Relaxed structures: Fm-3m YH2(111) on P21/c LaVO4(010)

8 cells of YH2(111) on 2 of LaVO4(010), with [10-1] along [101]; the film is strained by +1.9% and −4.4% in the plane and +0.5% along its normal. The learned potential PET-MAD placed the film on the substrate, for up to three pairs of terminations. DFT then relaxed up to 6 Å on each side of the interface, with the rest of the substrate held and the rest of the film rigid, and the same atoms of each slab alone.

The interface (64 H, 20 La, 80 O, 20 V and 32 Y atoms), relaxed in r2SCAN+rVV10:
216
Lattice="-1.8126 6.7786 0 -13.4141 0 0 0 0 43.2" pbc="T T F"
O -8.96 5.15 6.799
O -2.253 5.15 6.799
O -13.193 6.565 7.363
O -6.486 6.565 7.363
V -14.326 5.399 7.822
V -7.619 5.399 7.822
La -11.027 5.332 7.936
La -4.32 5.332 7.936
O -10.961 2.802 8.028
O -4.254 2.802 8.028
O -13.271 4.057 8.091
O -6.564 4.057 8.091
O -8.752 0.905 8.432
O -2.045 0.905 8.432
V -9.87 2.06 9.085
V -3.163 2.06 9.085
La -13.198 1.865 9.185
La -6.491 1.865 9.185
O -8.352 6.028 9.26
O -1.645 6.028 9.26
O -8.78 3.218 9.656
O -2.073 3.218 9.656
O -10.944 1.496 10.315
O -4.237 1.496 10.315
O -10.985 5.22 10.326
O -4.278 5.22 10.326
O -13.129 3.504 11.048
O -6.421 3.504 11.048
La -8.723 4.907 11.435
La -2.016 4.907 11.435
O -13.587 0.804 11.453
O -6.88 0.804 11.453
V -12.113 4.756 11.542
V -5.406 4.756 11.542
O -13.226 5.952 11.984
O -6.519 5.952 11.984
O -8.937 2.595 12.345
O -2.23 2.595 12.345
V -7.841 1.352 12.753
V -1.134 1.352 12.753
La -11.159 1.513 12.815
La -4.452 1.513 12.815
O -11.15 4.159 12.823
O -4.442 4.159 12.823
O -8.919 0.11 13.179
O -2.212 0.11 13.179
O -8.546 5.045 13.933
O -1.839 5.045 13.933
O -13.388 1.734 13.969
O -6.681 1.734 13.969
O -13.014 6.669 14.723
O -6.307 6.669 14.723
O -10.784 2.619 15.079
O -4.077 2.619 15.079
La -10.775 5.266 15.088
La -4.068 5.266 15.088
V -14.092 5.427 15.149
V -7.385 5.427 15.149
O -12.997 4.183 15.557
O -6.29 4.183 15.557
O -8.737 0.794 15.974
O -2.03 0.794 15.974
La -13.222 1.877 16.443
La -6.515 1.877 16.443
V -9.832 2.037 16.382
V -3.126 2.037 16.382
O -8.337 6.009 16.452
O -1.63 6.009 16.452
O -8.755 3.279 16.808
O -2.048 3.279 16.808
O -10.993 1.656 17.598
O -4.286 1.656 17.598
O -10.941 5.123 17.562
O -4.234 5.123 17.562
O -13.179 3.499 18.352
O -6.472 3.499 18.352
O -13.597 0.77 18.708
O -6.89 0.77 18.708
La -8.711 4.902 18.717
La -2.004 4.902 18.717
V -12.101 4.741 18.778
V -5.394 4.741 18.778
O -13.183 5.981 19.227
O -6.477 5.973 19.255
O -8.985 2.592 19.518
O -2.241 2.613 19.596
V -7.859 1.395 19.958
V -1.145 1.367 19.979
La -11.127 1.493 20.052
La -4.421 1.549 20.114
O -11.151 4.161 20.091
O -4.403 4.179 20.06
O -2.251 0.096 20.346
O -8.92 0.179 20.505
O -13.277 1.906 21.048
O -6.689 1.974 21.076
O -8.545 5.131 21.166
O -1.758 5.211 21.347
O -11.203 0.153 22.312
La -10.762 5.195 22.34
La -4.007 5.373 22.302
O -4.929 0.151 22.437
O -4.106 2.723 22.361
V -7.521 5.379 22.526
O -10.691 2.699 22.625
V -14.125 5.589 22.682
O -1.943 1.013 22.764
O -6.188 4.323 22.802
O -12.968 4.385 23.139
La -13.176 1.929 23.34
O -8.431 0.636 23.366
La -6.291 2.011 23.364
V -9.966 1.486 23.644
V -2.99 2.091 23.645
O -8.675 5.104 23.79
O -1.922 6.145 23.881
O -1.748 3.044 24.375
O -11.031 0.635 24.902
O -4.397 2.368 24.952
O -9.252 2.513 25.089
H -10.943 4.359 25.429
H -4.515 5.779 25.4
H -6.221 0.274 25.474
H -6.908 3.296 25.507
H -13.263 1.778 25.745
H -14.21 5.028 25.867
Y -8.712 4.673 25.995
Y -2.383 6.44 26.172
Y -4.129 0.612 26.335
Y -11.162 2.295 26.447
Y -12.305 5.747 26.378
Y -7.838 1.479 26.485
Y -1.365 3.117 26.54
Y -5.058 3.881 26.471
H -6.674 5.36 26.942
H -10.087 6.148 26.901
H -2.033 1.034 27.021
H -2.99 4.543 27.012
H -12.06 0.318 27.197
H -5.782 1.885 27.198
H -12.772 3.691 27.162
H -9.229 3.009 27.33
H -9.776 0.838 27.383
H -3.581 2.49 27.595
H -8.667 4.852 28.519
H -2.422 6.484 28.509
H -4.2 0.512 28.567
H -7.747 1.414 28.645
H -5.102 3.973 28.641
H -12.247 5.659 28.596
H -11.327 2.285 28.655
H -1.476 3.111 28.729
Y -2.129 1.084 29.339
Y -6.655 5.344 29.337
Y -12.043 0.272 29.379
Y -5.722 1.962 29.401
Y -9.259 2.896 29.417
Y -12.858 3.691 29.419
Y -3.03 4.538 29.377
Y -10.192 6.195 29.376
H -9.933 0.851 30.13
H -13.524 1.703 30.144
H -3.661 2.522 30.15
H -14.422 5.067 30.148
H -4.609 5.906 30.135
H -8.161 6.769 30.123
H -7.223 3.378 30.157
H -10.833 4.244 30.154
H -11.996 0.277 31.609
H -2.162 1.124 31.609
H -5.742 1.971 31.609
H -9.322 2.818 31.609
H -12.902 3.666 31.609
H -3.068 4.513 31.609
H -6.648 5.36 31.609
H -10.229 6.208 31.609
Y -9.951 0.834 32.372
Y -13.531 1.681 32.372
Y -3.697 2.529 32.372
Y -7.277 3.376 32.372
Y -10.857 4.223 32.372
Y -14.437 5.071 32.372
Y -4.603 5.918 32.372
Y -8.183 6.765 32.372
H -4.324 0.541 33.163
H -7.904 1.389 33.163
H -11.484 2.236 33.163
H -1.65 3.083 33.163
H -5.23 3.931 33.163
H -8.81 4.778 33.163
H -12.391 5.625 33.163
H -2.557 6.473 33.163
H -9.971 0.827 34.652
H -13.552 1.674 34.652
H -3.717 2.521 34.652
H -7.298 3.369 34.652
H -10.878 4.216 34.652
H -14.458 5.063 34.652
H -4.624 5.911 34.652
H -8.204 6.758 34.652
Y -4.352 0.536 35.354
Y -7.932 1.383 35.354
Y -11.512 2.23 35.354
Y -1.678 3.078 35.354
Y -5.258 3.925 35.354
Y -8.839 4.772 35.354
Y -12.419 5.62 35.354
Y -2.585 6.467 35.354
H -12.132 0.241 36.311
H -2.299 1.089 36.311
H -5.878 1.936 36.311
H -9.459 2.783 36.311
H -13.039 3.631 36.311
H -3.205 4.478 36.311
H -6.785 5.325 36.311
H -10.365 6.173 36.311

The strained slab of Fm-3m YH2(111) alone (64 H and 32 Y atoms), relaxed in r2SCAN+rVV10:
96
Lattice="-1.8126 6.7786 0 -13.4141 0 0 0 0 24" pbc="T T F"
H -6.154 0.116 6.607
H -9.735 0.963 6.607
H -13.315 1.811 6.607
H -3.481 2.658 6.607
H -7.061 3.506 6.607
H -10.641 4.353 6.607
H -14.221 5.2 6.606
H -4.387 6.047 6.607
Y -4.095 0.676 7.573
Y -7.675 1.523 7.573
Y -11.255 2.37 7.573
Y -1.421 3.218 7.573
Y -5.001 4.065 7.573
Y -8.582 4.912 7.573
Y -12.162 5.76 7.573
Y -2.328 6.607 7.573
H -11.894 0.383 8.218
H -2.06 1.23 8.218
H -5.64 2.077 8.218
H -9.22 2.925 8.218
H -12.8 3.772 8.218
H -2.966 4.619 8.218
H -6.546 5.467 8.218
H -10.126 6.314 8.218
H -4.138 0.665 9.731
H -7.718 1.512 9.731
H -11.298 2.359 9.731
H -1.464 3.207 9.731
H -5.044 4.054 9.731
H -8.624 4.901 9.731
H -12.204 5.749 9.731
H -2.37 6.596 9.731
Y -11.934 0.372 10.492
Y -2.1 1.219 10.492
Y -5.68 2.066 10.492
Y -9.26 2.914 10.492
Y -12.84 3.761 10.492
Y -3.006 4.608 10.492
Y -6.586 5.456 10.492
Y -10.166 6.303 10.492
H -6.306 0.083 11.278
H -9.886 0.93 11.278
H -13.466 1.778 11.278
H -3.632 2.625 11.278
H -7.213 3.472 11.278
H -10.793 4.32 11.278
H -14.373 5.167 11.278
H -4.539 6.014 11.278
H -11.951 0.366 12.734
H -2.117 1.213 12.734
H -5.697 2.06 12.734
H -9.277 2.908 12.734
H -12.857 3.755 12.734
H -3.023 4.602 12.734
H -6.604 5.45 12.734
H -10.184 6.297 12.734
Y -6.326 0.076 13.497
Y -9.906 0.923 13.497
Y -13.486 1.77 13.497
Y -3.652 2.618 13.497
Y -7.232 3.465 13.497
Y -10.812 4.312 13.497
Y -14.392 5.16 13.497
Y -4.558 6.007 13.497
H -4.279 0.631 14.288
H -7.859 1.478 14.288
H -11.439 2.325 14.288
H -1.605 3.173 14.288
H -5.186 4.02 14.288
H -8.766 4.867 14.288
H -12.346 5.715 14.288
H -2.512 6.562 14.288
H -6.346 0.069 15.777
H -9.927 0.916 15.777
H -13.507 1.763 15.777
H -3.673 2.611 15.777
H -7.253 3.458 15.777
H -10.833 4.305 15.777
H -14.413 5.153 15.777
H -4.579 6 15.777
Y -4.307 0.625 16.479
Y -7.887 1.472 16.479
Y -11.467 2.32 16.479
Y -1.633 3.167 16.479
Y -5.214 4.014 16.479
Y -8.794 4.862 16.479
Y -12.374 5.709 16.479
Y -2.54 6.556 16.479
H -12.088 0.331 17.437
H -2.254 1.178 17.437
H -5.834 2.025 17.437
H -9.414 2.873 17.437
H -12.994 3.72 17.437
H -3.16 4.567 17.437
H -6.74 5.415 17.437
H -10.32 6.262 17.437
